Relaxed structures: amorphous Sn62Si26Zn12 oxide

A learned potential made each cell by melting and quenching, and DFT then relaxed it at 0 K.

A cell of the glass, with its volume free (O66Si9Sn22Zn4), relaxed in r2SCAN+rVV10:
101
Lattice="10.9709 0 0 0 10.9709 0 0 0 10.9709" pbc="T T T"
Sn 8.315 6.449 0.012
O 2.598 9.274 0.042
O 6.941 4.923 0.173
Sn 3.137 0.209 0.28
O 7.247 8.25 0.328
O 1.723 4.054 0.516
O 4.574 4.827 0.692
Sn 6.539 1.546 0.775
O 8.281 2.53 0.777
Zn 10.235 9.19 0.813
O 2.437 6.771 0.991
O 10.152 0.142 1.189
Sn 0.594 1.63 1.179
Si 2.383 8.32 1.346
O 4.694 0.842 1.375
Sn 2.907 5.018 1.831
O 7.202 0.113 1.919
O 7.688 6.523 1.996
Si 7.376 8.203 1.968
O 2.236 0.591 2.12
O 0.887 8.703 2.055
O 6.134 2.98 2.171
Sn 6.277 4.947 2.208
O 8.775 8.928 2.338
O 3.499 8.794 2.402
O 0.299 2.809 2.732
O 6.039 8.575 2.719
O 3.384 3.259 2.799
Sn 8.89 0.004 2.886
O 4.752 5.866 3.051
Sn 3.852 1.31 3.245
O 1.888 5.453 3.514
Si 4.652 8.9 3.5
Si 0.437 9.069 3.639
O 8.744 1.819 3.81
O 10.616 10.45 3.75
Zn 7.004 2.623 3.905
O 6.967 4.566 4.118
O 4.656 10.431 4.094
O 9.914 5.005 4.181
O 10.429 7.834 4.193
Sn 10.311 2.93 4.423
Zn 2.661 3.753 4.528
O 7.665 10.183 4.525
O 5.467 1.736 4.588
O 7.481 7.025 4.565
O 1.755 8.98 4.552
O 2.465 1.614 4.731
Sn 0.526 6.138 4.732
O 4.521 7.98 4.8
Sn 5.29 6.174 5.035
Sn 6.196 0.117 5.515
O 4.078 4.604 5.509
Sn 8.331 5.362 5.454
Sn 8.457 8.515 5.484
O 0.988 4.15 5.704
O 10.954 1.589 5.807
Si 1.599 1.172 6.035
O 9.005 3.476 6.011
O 9.645 9.888 6.277
O 1.295 6.824 6.356
Sn 1.63 8.75 6.543
O 6.713 5.472 6.618
O 9.362 6.868 6.581
O 6.894 8.632 6.738
O 1.846 10.713 6.678
O 7.414 1.214 7.026
O 4.597 6.62 7.03
O 2.079 2.245 7.161
O 5.123 10.949 7.177
Si 1.321 3.661 7.258
Sn 9.262 2.164 7.501
O 4.989 2.846 7.506
Sn 4.248 4.648 7.5
Sn 6.359 7.081 7.914
Si 9.905 10.06 7.854
O 2.913 8.421 7.967
O 10.918 3.531 8.126
O 0.19 8.955 8.067
O 2.351 4.534 8.178
O 10.111 0.599 8.331
Sn 4.247 9.653 8.426
Sn 5.907 1.499 8.514
Sn 9.948 7.348 8.584
O 8.839 9.225 8.774
O 0.426 6.119 8.963
O 8.028 6.578 8.989
O 8.342 2.975 9.086
O 5.326 5.287 9.116
O 5.689 8.534 9.177
O 4.246 0.288 9.551
Zn 7.259 9.594 9.881
O 6.898 0.506 9.963
Sn 0.563 4.486 9.992
O 5.617 2.798 10.243
Si 5.536 4.414 10.443
O 1.674 1.247 10.538
Si 9.037 3.202 10.545
O 10.59 2.688 10.609
O 9.509 4.813 10.744
O 9.931 7.63 10.722

A cell of the glass, with its volume free (O64Si9Sn21Zn4), relaxed in r2SCAN+rVV10:
98
Lattice="10.9318 0 0 0 10.9318 0 0 0 10.9318" pbc="T T T"
O 7.11 6.445 0.077
Sn 8.104 4.752 0.171
O 3.556 1.743 0.27
O 4.039 6.281 0.399
Sn 0.866 7.947 0.466
O 0.922 5.972 0.625
Sn 4.755 10.912 0.643
O 6.328 1.176 0.745
O 9.954 3.759 0.746
O 5.555 8.604 0.668
Sn 9.181 9.34 0.663
Si 6.669 7.538 1.232
O 2.615 8.442 1.222
O 8.963 0.353 1.285
O 2.555 4.277 1.704
Sn 0.565 4.388 1.765
O 7.91 8.339 1.817
O 10.514 8.358 1.96
Sn 3.561 2.534 2.105
O 7.696 4.344 2.052
O 4.996 4.009 2.232
Sn 4.22 5.835 2.307
O 3.879 10.543 2.434
O 6.066 6.686 2.519
Si 9.177 0.671 2.882
Sn 6.623 2.877 2.969
O 10.615 1.412 3.051
O 5.044 1.682 3.203
Sn 2.902 8.909 3.181
O 7.974 1.585 3.428
O 10.676 5.008 3.384
O 2.188 2.254 3.488
Zn 7.633 5.78 3.456
O 3.353 7.013 3.536
O 9.233 10.189 3.673
O 1.182 9.784 3.792
Sn 10.224 8.497 3.941
O 8.647 7.106 4.341
Zn 4.4 0.306 4.503
Sn 0.916 0.775 4.463
O 6.871 4.199 4.493
O 0.716 7.214 4.461
O 2.114 4.925 4.623
Si 0.648 5.618 4.639
O 3.973 9.291 4.881
O 0.515 2.687 5.437
Sn 2.492 3.15 5.445
O 2.66 0.944 5.609
O 4.443 3.211 5.559
O 8.869 3.237 5.872
O 5.641 0.909 5.958
Si 7.474 4.051 6.018
O 10.73 5.149 5.96
O 9.737 8.716 5.964
O 10.858 0.173 6.064
O 4.803 6.142 6.119
Si 10.381 3.582 6.297
Sn 8.175 7.382 6.299
O 8.172 10.847 6.309
O 6.55 8.569 6.38
Sn 4.522 8.089 6.455
O 7.704 5.513 6.593
Si 9.624 10.253 6.605
Si 5.212 2.318 6.681
O 6.497 3.239 7.03
O 2.507 7.141 7.083
Sn 6.494 10.502 7.263
Zn 2.997 0.024 7.387
O 2.466 3.945 7.353
O 4.556 9.813 7.488
Sn 3.771 5.504 7.679
O 10.635 3.25 7.825
O 4.26 1.895 7.937
O 1.527 9.443 7.995
O 0.096 7.023 8.205
Si 1.496 7.834 8.151
O 9.776 10.026 8.192
O 8.433 7.468 8.252
O 4.635 7.193 8.594
O 6.648 0.835 8.73
O 1.846 1.06 8.651
Si 9.652 6.879 9.08
Sn 0.346 10.804 9.129
Sn 2.871 2.692 9.161
O 3.859 4.453 9.429
O 9.419 5.295 9.563
Sn 10.273 3.265 9.702
O 2.08 7.531 9.697
O 9.968 1.289 9.814
O 8.082 3.054 10.063
O 3.853 10.011 10.102
O 1.317 3.504 10.221
O 7.927 9.913 10.218
Sn 7.856 0.965 10.307
Sn 4.052 8.043 10.334
O 9.898 7.658 10.489
Zn 2.507 5.234 10.648
O 0.275 9.848 10.862

A cell of the glass, with its volume free (O64Si9Sn21Zn4), relaxed in r2SCAN+rVV10:
98
Lattice="10.7207 0 0 0 10.7207 0 0 0 10.7207" pbc="T T T"
O 1.259 5.277 0.064
O 6.98 10.441 0.179
O 6.211 2.188 0.281
O 7.316 7.764 0.332
Sn 2.622 7.013 0.356
O 4.39 8.069 0.364
O 0.737 1.873 0.581
O 8.687 1.602 0.69
O 10.44 7.889 0.731
O 3.75 3.277 0.765
Zn 1.715 3.55 1.087
O 5.799 5.08 1.236
Si 10.156 1.385 1.439
O 10.235 10.46 1.504
O 2.584 10.691 1.497
Si 4.331 4.505 1.686
O 3.229 5.639 1.669
Sn 6.887 0.873 1.936
Si 10.214 8.916 1.944
O 2.483 7.965 2.202
Sn 3.92 9.43 2.209
O 5.515 8.29 2.6
O 8.742 8.415 2.622
O 5.213 0.223 2.807
O 10.013 2.173 2.805
O 1.702 3.498 3.022
O 7.03 2.456 3.068
O 4.669 4.125 3.245
O 0.092 5.831 3.23
O 8.671 4.606 3.3
O 0.309 8.751 3.346
Sn 8.97 6.574 3.408
O 8.068 0.119 3.455
O 6.916 6.328 3.518
Sn 6.691 4.27 3.553
Sn 1.546 7.141 3.73
O 3.075 1.374 3.924
Si 6.006 7.646 3.943
Sn 10.411 3.687 4.051
Si 2.308 2.706 4.342
O 2.513 5.606 4.385
O 3.587 9.43 4.439
Sn 9.052 9.519 4.61
Zn 7.828 1.566 4.742
O 7.061 8.504 4.82
O 4.786 7.047 4.867
Sn 4.495 0.491 4.965
O 9.407 7.516 5.142
O 0.93 2.641 5.186
Sn 4.149 5.036 5.207
O 10.381 0.034 5.381
O 8.985 2.899 5.398
O 6.02 4.35 5.443
O 6.094 1.472 5.599
O 3.279 3.279 5.614
O 1.548 7.669 5.707
O 10.421 4.996 6.123
Sn 3.514 8.156 6.117
O 5.335 9.44 6.451
O 8.327 9.882 6.593
Sn 10.537 6.916 6.748
O 3.592 0.724 6.834
Zn 6.105 2.935 6.931
Sn 7.066 8.411 6.921
O 3.741 5.967 6.983
O 6.358 6.57 7.035
Zn 2.275 2.172 7.245
Sn 9.683 3.348 7.24
Sn 10.155 0.1 7.375
O 0.383 1.899 7.506
O 7.758 4.159 7.546
O 10.648 8.797 7.537
O 8.682 6.82 7.771
Si 7.437 5.724 7.953
O 3.288 8.741 7.954
O 8.729 1.525 8.147
Sn 4.601 10.25 8.179
O 4.636 3.775 8.34
Si 3.63 5.082 8.341
O 2.085 4.531 8.38
O 5.907 1.397 8.472
O 0.542 6.612 8.688
O 6.37 9.018 8.832
O 10.222 4.161 9.004
Si 0.786 5.071 9.239
O 2.595 2.024 9.29
O 0.435 10.574 9.28
O 6.825 5.604 9.432
Sn 0.03 8.552 9.545
O 8.866 9.352 9.512
Sn 7.577 1.387 9.714
O 3.916 5.973 9.679
Sn 4.51 2.269 9.849
O 4.12 0.143 10.012
Si 7.421 9.051 10.13
O 1.904 8.634 10.197
Sn 2.011 0.377 10.392
Sn 5.738 6.636 10.688

A cell of the glass, with its volume free (O64Si9Sn21Zn4), relaxed in r2SCAN+rVV10:
98
Lattice="10.8074 0 0 0 10.8074 0 0 0 10.8074" pbc="T T T"
Si 3.414 5.276 0.05
O 7.686 5.568 0.025
O 9.666 0.946 0.324
O 2.736 6.732 0.534
Sn 3.394 0.215 0.602
Sn 7.835 0.091 0.695
O 10.663 5.684 0.684
O 1.602 0.832 1.01
Sn 5.454 2.863 1.267
O 4.032 4.43 1.335
O 0.979 8.578 1.423
Sn 5.612 8.629 1.436
Sn 0.117 10.474 1.484
O 7.273 2.025 1.635
O 9.35 3.51 1.634
Si 7.478 5.954 1.6
O 3.693 9.442 1.732
O 7.112 7.465 1.892
O 6.401 10.338 1.915
Si 10.099 4.915 1.962
O 9.076 9.804 2.014
O 6.346 4.878 2.138
O 4.288 1.661 2.352
Sn 2.558 7.851 2.454
O 8.808 5.754 2.591
O 4.556 7.343 2.601
Si 8.477 2.572 2.66
O 9.471 1.365 3.054
O 2.527 5.785 3.071
O 0.229 4.68 3.242
Sn 4.614 5.439 3.172
O 2.309 3.069 3.291
O 0.262 10.076 3.616
Si 3.463 2.011 3.772
Si 1.746 4.505 3.779
O 2.801 0.529 3.973
O 7.807 3.208 3.955
O 4.773 3.624 3.961
Sn 9.119 10.456 3.987
O 2.632 8.522 4.413
Zn 8.576 4.868 4.601
O 4.459 6.119 5.053
O 8.772 8.883 5.14
Sn 1.575 10.275 5.106
O 7.938 0.489 5.423
O 4.063 2.014 5.42
O 1.996 4.471 5.357
O 0.45 6.573 5.439
O 5.254 9.83 5.358
O 6.705 4.998 5.736
Sn 4.254 7.994 5.654
O 0.607 1.108 5.801
O 9.663 3.764 5.792
O 8.6 6.422 5.865
Sn 5.205 3.718 5.968
O 6.399 7.77 6.002
Zn 8.341 2.36 6.15
Sn 10.021 7.718 6.415
Sn 7.205 9.636 6.382
Sn 0.373 4.82 6.464
Si 7.111 6.38 6.48
Sn 4.398 0.406 6.58
O 0.456 9.273 6.651
O 2.83 10.031 6.74
O 6.471 2.409 6.966
Si 0.471 1.725 7.282
O 1.166 3.213 7.477
O 4.18 7.698 7.564
O 9.663 1.713 7.688
O 4.683 4.383 7.761
O 8.689 8.769 7.762
O 6.002 10.638 7.752
O 10.406 6.004 7.908
O 3.995 1.661 8.135
O 7.074 6.401 8.093
O 1.222 0.894 8.445
Zn 2.931 3.345 8.412
Sn 1.392 9.742 8.452
Sn 5.851 1.663 8.873
O 8.083 3.982 8.856
O 1.74 7.79 9.027
Sn 6.237 4.989 9.143
Sn 3.736 7.918 9.446
Si 9.119 8.825 9.387
Sn 9.274 2.274 9.582
Sn 9.466 5.366 9.613
O 10.51 9.671 9.614
O 3.006 9.927 9.727
O 7.564 1.246 9.753
O 10.531 3.696 9.863
O 2.536 4.36 9.936
O 9.584 7.363 9.916
O 4.678 5.993 10.019
O 5.725 3.358 10.133
O 7.896 9.393 10.226
O 5.326 8.603 10.326
Zn 0.714 7.341 10.685
O 5.002 1.144 10.765

A cell of the glass, with its volume free (O66Si9Sn22Zn4), relaxed in r2SCAN+rVV10:
101
Lattice="10.8774 0 0 0 10.8774 0 0 0 10.8774" pbc="T T T"
O 8.722 2.887 0.056
O 3.006 0.318 0.368
O 9.751 8.224 0.584
Si 5.276 2.083 0.82
Zn 1.554 5.294 0.819
O 10.602 4.712 1.153
O 6.231 3.293 1.346
Sn 4.512 6.057 1.277
Sn 8.362 6.987 1.379
O 0.29 10.413 1.436
Si 9.846 0.491 1.48
O 10.391 2.018 1.748
O 8.062 5.046 1.814
Si 3.128 0.534 1.962
O 3.001 5.156 1.959
O 1.758 7.798 1.995
O 4.564 1.337 2.096
O 4.376 7.88 2.214
O 7.196 8.286 2.201
Sn 0.012 8.655 2.24
O 8.907 0.011 2.709
O 2.016 1.45 2.703
Sn 9.745 4.039 2.757
Si 2.979 8.427 2.821
O 2.965 10.023 2.784
O 5.707 5.832 2.898
O 9.823 6.993 2.853
Zn 6.611 4.097 3.17
O 8.294 2.868 3.367
O 0.71 3.569 3.577
Sn 6.034 7.703 3.677
Si 1.248 2.053 3.955
O 10.836 8.951 4.221
O 5.11 9.522 4.182
Sn 8.622 1.126 4.33
O 6.649 0.984 4.351
O 2.853 7.889 4.414
O 10.796 1.333 4.649
O 9.427 4.997 4.604
O 7.669 7.102 4.842
Sn 9.732 7.232 4.884
Si 6.016 10.596 5.048
O 6.778 4.489 5.144
O 0.737 6.385 5.145
Zn 1.211 4.391 5.206
O 2.204 2.283 5.25
Si 2.26 6.776 5.487
O 5.123 7.316 5.546
O 2.97 5.302 5.623
Si 8.333 4.28 5.652
O 7.055 9.525 5.652
Zn 0.41 9.953 5.824
O 8.717 2.722 5.938
O 2.527 10.344 5.967
O 9.124 0.182 6.101
Sn 4.009 9.003 6.157
O 4.986 0.043 6.279
Sn 6.641 6.242 6.441
O 4.65 2.808 6.498
O 9.719 8.402 6.491
Sn 3.323 1.272 6.682
Sn 10.297 1.837 6.819
O 0.247 3.807 6.785
O 2.483 7.635 6.878
O 8.325 5.241 6.964
Sn 8.167 9.483 7.249
Sn 3.71 4.289 7.328
O 0.604 0.314 7.404
O 5.145 5.679 7.823
O 7.047 7.669 7.871
O 2.508 2.685 8.031
O 10.774 6.387 7.951
Si 0.407 4.83 8.094
O 4.481 8.811 8.132
O 2.07 5.235 8.218
O 9.419 1.355 8.546
O 7.005 10.855 8.45
O 3.766 0.586 8.674
Sn 2.102 7.259 8.934
O 9.212 9.198 8.962
O 6.852 3.262 9.204
O 10.439 4.061 9.182
Sn 5.515 7.286 9.216
O 0.86 8.851 9.209
Sn 10.663 10.623 9.27
Sn 5.258 10.382 9.403
Sn 10.059 7.389 9.59
Sn 7.78 1.522 9.675
Sn 2.711 1.9 9.947
O 0.76 1.273 10.032
O 3.695 6.901 10.082
O 8.484 6.245 10.305
O 0.892 6.53 10.356
O 5.857 8.829 10.427
O 4.334 2.805 10.616
Sn 7.403 4.395 10.748
O 6.123 0.908 10.821
Sn 10.748 3.011 10.827
O 1.79 3.464 10.828
O 5.989 5.927 10.787
O 9.182 0.301 10.853

A cell of the glass, with its volume free (O65Si9Sn21Zn5), relaxed in r2SCAN+rVV10:
100
Lattice="11.0259 0 0 0 11.0259 0 0 0 11.0259" pbc="T T T"
O 7.54 8.074 0.344
Sn 10.466 0.313 0.426
Si 2.096 7.945 0.543
O 8.812 3.684 0.682
O 2.661 4.295 0.892
O 9.616 9.586 0.854
Si 2.611 0.829 0.973
Si 8.527 5.236 1.007
O 0.628 7.599 1.075
O 6.515 10.506 1.178
O 1.242 0.082 1.285
Sn 4.985 9.147 1.37
O 3.824 10.805 1.437
O 10.449 1.882 1.558
O 9.848 5.951 1.602
O 5.365 7.193 1.597
O 3.003 8.352 1.835
Si 9.104 2.641 1.883
O 7.292 5.437 1.942
O 7.861 1.637 2.132
Zn 8.326 8.639 2.205
O 2.975 1.825 2.335
Si 10.824 7.03 2.322
Si 6.948 0.359 2.506
Sn 3.307 3.888 2.693
O 5.263 4 2.846
O 9.986 8.131 3.14
O 9.348 3.532 3.229
Sn 5.901 6.016 3.219
O 5.677 1.059 3.301
O 0.963 6.452 3.386
O 7.755 10.275 3.405
Sn 3.839 0.147 3.472
O 3.827 6.065 3.547
O 4.976 9.39 3.491
O 7.147 7.616 3.591
Sn 2.689 7.665 3.749
O 2.408 9.679 4.02
Zn 6.205 3.023 4.204
O 2.377 3.747 4.435
Si 9.387 2.967 4.742
O 10.164 1.534 4.784
Sn 6.658 9.087 4.797
Zn 10.096 8.885 4.919
O 6.4 5.257 5.007
Zn 0.404 5.553 5.104
O 7.849 2.712 5.197
O 3.378 0.549 5.372
O 5.005 2.757 5.749
O 10.203 4.057 5.666
O 10.509 7.149 5.75
O 0.325 10.317 5.651
O 2.421 7.773 5.768
O 6.316 10.838 5.751
O 8.413 9.163 5.983
Si 10.713 0.74 6.098
Sn 2.434 9.804 6.103
Sn 3.259 3.692 6.226
O 5.705 8.022 6.332
O 4.052 5.478 6.717
Sn 4.875 1.004 6.763
O 1.484 4.831 6.76
Sn 6.071 6.042 6.802
O 0.689 1.814 6.858
Zn 7.341 2.796 7.048
O 9.503 0.542 7.154
Sn 7.774 10.714 7.187
O 4.247 10.27 7.429
O 8.061 6.451 7.465
O 3.32 2.17 7.637
Sn 10.911 3.66 7.641
Sn 9.877 7.26 7.586
O 6.573 1.235 7.848
Sn 2.516 6.376 7.796
O 1.754 10.53 7.829
O 6.529 4.355 7.883
O 8.995 3.135 8.114
O 0.813 7.525 8.181
O 3.271 8.094 8.245
Sn 5.123 8.729 8.367
O 10.221 5.443 8.503
O 5.811 6.857 8.738
O 7.02 9.581 8.674
Sn 1.785 1.418 8.819
Sn 8.265 4.863 8.753
O 9.734 8.846 8.908
Sn 0.742 9.329 9.079
O 2.819 4.923 9.164
O 0.763 3.024 9.258
O 0.326 0.193 9.659
O 8.735 0.505 10.306
Sn 8.205 9.655 10.382
O 2.877 1.365 10.513
O 7.948 5.707 10.52
O 5.043 8.647 10.452
O 2.002 9.158 10.54
Si 3.322 5.175 10.689
O 4.94 5.117 10.831
Sn 6.051 6.754 10.762
O 2.809 6.701 10.896
